Relaxed structures: Fm-3m CaSe(100) on P63mc CdS(10-10)

5 cells of CaSe(100) on 3 of CdS(10-10), with [011] along [1-210]; the film is strained by −0.9% and −3.1% in the plane and +0.8% along its normal. The learned potential PET-MAD placed the film on the substrate, for up to three pairs of terminations. DFT then relaxed up to 6 Å on each side of the interface, with the rest of the substrate held and the rest of the film rigid, and the same atoms of each slab alone.

The interface (35 Ca, 36 Cd, 36 S and 35 Se atoms), relaxed in r2SCAN+rVV10:
142
Lattice="4.1492 0 0 0 20.2823 0 0 0 53.76" pbc="T T F"
S 2.075 4.019 6.924
S 2.075 10.78 6.924
S 2.075 17.541 6.924
Cd 2.078 6.305 7.676
Cd 2.078 13.066 7.676
Cd 2.078 19.826 7.676
Cd 0 3.365 8.164
Cd 0 10.125 8.164
Cd 0 16.886 8.164
S 0.002 0.775 8.313
S 0.002 7.536 8.313
S 0.002 14.296 8.313
S 0 4.176 10.63
S 0 10.937 10.63
S 0 17.698 10.63
Cd 0 6.713 10.732
Cd 0 13.474 10.732
Cd 0 20.235 10.732
S 2.075 0.842 11.856
Cd 2.075 3.383 11.856
S 2.075 7.603 11.856
Cd 2.075 10.144 11.856
S 2.075 14.364 11.856
Cd 2.075 16.905 11.856
Cd 2.075 0.003 14.252
S 2.075 4.223 14.252
Cd 2.075 6.763 14.252
S 2.075 10.984 14.252
Cd 2.075 13.524 14.252
S 2.075 17.744 14.252
S 0 0.842 15.45
Cd 0 3.383 15.45
S 0 7.603 15.45
Cd 0 10.144 15.45
S 0 14.364 15.45
Cd 0 16.905 15.45
Cd 0 0.003 17.845
S 0 4.223 17.845
Cd 0 6.763 17.845
S 0 10.984 17.845
Cd 0 13.524 17.845
S 0 17.744 17.845
S 2.075 0.842 19.043
Cd 2.075 3.383 19.043
S 2.075 7.603 19.043
Cd 2.075 10.144 19.043
S 2.075 14.364 19.043
Cd 2.075 16.905 19.043
Cd 2.075 0.003 21.439
S 2.075 4.223 21.439
Cd 2.075 6.763 21.439
S 2.075 10.984 21.439
Cd 2.075 13.524 21.439
S 2.075 17.744 21.439
S 4.132 0.938 22.5
Cd 4.146 16.788 22.509
S 4.13 7.597 22.645
S 4.126 14.291 22.636
Cd 0.011 3.476 22.702
Cd 0.008 10.175 22.69
Cd 3.932 20.148 24.742
S 0.263 17.694 24.839
Cd 3.979 6.67 25.039
S 0.239 11.162 25.068
Cd 3.877 13.745 25.134
S 0.326 4.104 25.197
S 1.854 0.471 26.012
Cd 2.373 10.035 26.049
Cd 2.518 2.844 26.078
S 1.9 7.591 26.096
Cd 2.386 17.045 26.099
S 1.793 14.583 26.279
Se 3.241 17.937 28.624
Ca 1.221 20.11 28.688
Ca 1.235 7.835 28.83
Se 3.277 9.97 28.754
Se 3.29 1.949 28.851
Se 3.3 5.847 29.011
Ca 1.237 12.007 29.024
Ca 1.232 15.8 28.96
Ca 1.195 3.937 29.148
Se 3.347 13.897 29.205
Ca 3.271 18.019 31.839
Se 1.196 20.049 31.756
Ca 3.276 1.798 31.885
Ca 3.284 5.889 31.929
Se 1.207 7.908 31.873
Ca 3.28 9.911 31.895
Se 1.209 16.026 31.921
Se 1.207 3.824 31.987
Se 1.215 11.908 31.955
Ca 3.292 13.961 32.001
Se 3.282 1.801 34.885
Ca 1.208 3.829 34.885
Se 3.282 5.857 34.885
Ca 1.208 7.886 34.885
Se 3.282 9.914 34.885
Ca 1.208 11.942 34.885
Se 3.282 13.97 34.885
Ca 1.208 15.999 34.885
Se 3.282 18.027 34.885
Ca 1.208 20.055 34.885
Ca 3.282 1.801 37.87
Se 1.208 3.829 37.87
Ca 3.282 5.857 37.87
Se 1.208 7.886 37.87
Ca 3.282 9.914 37.87
Se 1.208 11.942 37.87
Ca 3.282 13.97 37.87
Se 1.208 15.999 37.87
Ca 3.282 18.027 37.87
Se 1.208 20.055 37.87
Se 3.282 1.801 40.855
Ca 1.208 3.829 40.855
Se 3.282 5.857 40.855
Ca 1.208 7.886 40.855
Se 3.282 9.914 40.855
Ca 1.208 11.942 40.855
Se 3.282 13.97 40.855
Ca 1.208 15.999 40.855
Se 3.282 18.027 40.855
Ca 1.208 20.055 40.855
Ca 3.285 1.802 43.849
Se 1.208 3.829 43.81
Ca 3.285 5.859 43.849
Se 1.208 7.886 43.81
Ca 3.285 9.915 43.849
Se 1.208 11.942 43.81
Ca 3.285 13.972 43.849
Se 1.208 15.999 43.81
Ca 3.285 18.028 43.849
Se 1.208 20.055 43.81
Ca 1.208 3.829 46.724
Ca 1.208 7.886 46.724
Ca 1.208 11.942 46.724
Ca 1.208 15.999 46.724
Ca 1.208 20.055 46.724
Se 3.283 1.801 46.844
Se 3.283 5.857 46.844
Se 3.283 9.914 46.844
Se 3.283 13.97 46.844
Se 3.283 18.026 46.844

The strained slab of Fm-3m CaSe(100) alone (35 Ca and 35 Se atoms), relaxed in r2SCAN+rVV10:
70
Lattice="4.1492 0 0 0 20.2823 0 0 0 32" pbc="T T F"
Se 3.28 1.792 7.03
Se 3.279 5.852 7.029
Se 3.279 9.91 7.03
Se 3.281 13.967 7.031
Se 3.28 18.02 7.027
Ca 1.205 3.823 7.147
Ca 1.205 7.88 7.149
Ca 1.205 11.938 7.148
Ca 1.205 20.048 7.148
Ca 1.205 15.996 7.152
Ca 3.28 1.795 10.018
Ca 3.281 5.852 10.018
Ca 3.281 9.909 10.017
Ca 3.28 13.965 10.016
Ca 3.28 18.023 10.017
Se 1.205 3.824 10.06
Se 1.207 7.88 10.059
Se 1.206 11.937 10.059
Se 1.204 15.994 10.06
Se 1.205 20.052 10.061
Se 3.282 1.797 13.013
Ca 1.207 3.825 13.013
Se 3.282 5.854 13.013
Ca 1.207 7.882 13.013
Se 3.282 9.91 13.013
Ca 1.207 11.938 13.013
Se 3.282 13.966 13.013
Ca 1.207 15.995 13.013
Se 3.282 18.023 13.013
Ca 1.207 20.051 13.013
Ca 3.282 1.797 15.998
Se 1.207 3.825 15.998
Ca 3.282 5.854 15.998
Se 1.207 7.882 15.998
Ca 3.282 9.91 15.998
Se 1.207 11.938 15.998
Ca 3.282 13.966 15.998
Se 1.207 15.995 15.998
Ca 3.282 18.023 15.998
Se 1.207 20.051 15.998
Se 3.282 1.797 18.983
Ca 1.207 3.825 18.983
Se 3.282 5.854 18.983
Ca 1.207 7.882 18.983
Se 3.282 9.91 18.983
Ca 1.207 11.938 18.983
Se 3.282 13.966 18.983
Ca 1.207 15.995 18.983
Se 3.282 18.023 18.983
Ca 1.207 20.051 18.983
Se 1.207 3.825 21.939
Se 1.207 7.882 21.939
Se 1.207 11.938 21.939
Se 1.207 15.995 21.939
Se 1.207 20.051 21.939
Ca 3.284 1.798 21.978
Ca 3.284 5.855 21.978
Ca 3.284 9.911 21.978
Ca 3.284 13.968 21.978
Ca 3.284 18.024 21.978
Ca 1.208 3.825 24.853
Ca 1.208 7.882 24.853
Ca 1.208 11.938 24.853
Ca 1.208 15.995 24.853
Ca 1.208 20.051 24.853
Se 3.283 1.797 24.973
Se 3.283 5.853 24.973
Se 3.283 9.91 24.973
Se 3.283 13.966 24.973
Se 3.283 18.023 24.973
